Relaxed crystal structures

SnGeTe2 (Pmc21), relaxed in r2SCAN+rVV10:
{"group": "Pmc2_1", "cell": {"a": 4.255, "b": 4.763, "c": 11.928}, "sites": [["Sn", "2a", 0, 0.1587, 0], ["Ge", "2b", 0.5, 0.3569, 0.2386], ["Te", "2a", 0, 0.2626, 0.7529], ["Te", "2b", 0.5, 0.2626, 0.4642]]}

SnGeTeSe (Pmn21), relaxed in r2SCAN+rVV10:
{"group": "Pmn2_1", "cell": {"a": 4.177, "b": 12.049, "c": 4.341}, "sites": [["Ge", "2a", 0, 0.1371, 0.06], ["Te", "2a", 0, 0.8787, -0.0056], ["Se", "2a", 0, 0.3606, 0.0111], ["Sn", "2a", 0, 0.6286, 0.0733]]}

SnGeTe2 (P63mc), relaxed in r2SCAN+rVV10:
{"group": "P6_3mc", "cell": {"a": 4.232, "c": 15.71}, "sites": [["Ge", "2b", "1/3", "2/3", 0], ["Te", "2b", "1/3", "2/3", 0.592], ["Sn", "2b", "1/3", "2/3", 0.2574], ["Te", "2a", 0, 0, 0.366]]}

SnGeTe2 (Fd-3m), relaxed in r2SCAN+rVV10:
{"group": "Fd-3m", "origin": 2, "cell": {"a": 12.274}, "sites": [["Sn", "16c", 0, 0, 0], ["Ge", "16d", 0.5, 0.5, 0.5], ["Te", "32e", 0.2557, 0.2557, 0.2557]]}

SnGeTeSe (Cm), relaxed in r2SCAN:
{"group": "Cm", "cell": {"a": 7.787, "b": 4.202, "c": 7.283, "beta": 107.65}, "sites": [["Ge", "2a", 0.04, 0, 0], ["Sn", "2a", 0.5304, 0, 0.5293], ["Te", "2a", 0.7318, 0, 0.2298], ["Se", "2a", 0.2295, 0, 0.7542]]}

SnGeTe2 (Cm), relaxed in r2SCAN:
{"group": "Im", "cell": {"a": 7.993, "b": 4.341, "c": 14.965, "beta": 108.93}, "sites": [["Ge", "2a", 0.04, 0, 0], ["Ge", "2a", 0.5281, 0, 0.2511], ["Sn", "2a", 0.0261, 0, 0.5019], ["Sn", "2a", 0.5388, 0, 0.7541], ["Te", "2a", 0.7322, 0, 0.1281], ["Te", "2a", 0.2578, 0, 0.3771], ["Te", "2a", 0.735, 0, 0.6146], ["Te", "2a", 0.216, 0, 0.8657]]}

SnSiTe2 (Cm), relaxed in r2SCAN+rVV10:
{"group": "Cm", "cell": {"a": 7.598, "b": 4.247, "c": 7.445, "beta": 108.67}, "sites": [["Si", "2a", 0.043, 0, 0.014], ["Sn", "2a", 0.5291, 0, 0.5153], ["Te", "2a", 0.7392, 0, 0.2303], ["Te", "2a", 0.2557, 0, 0.7759]]}
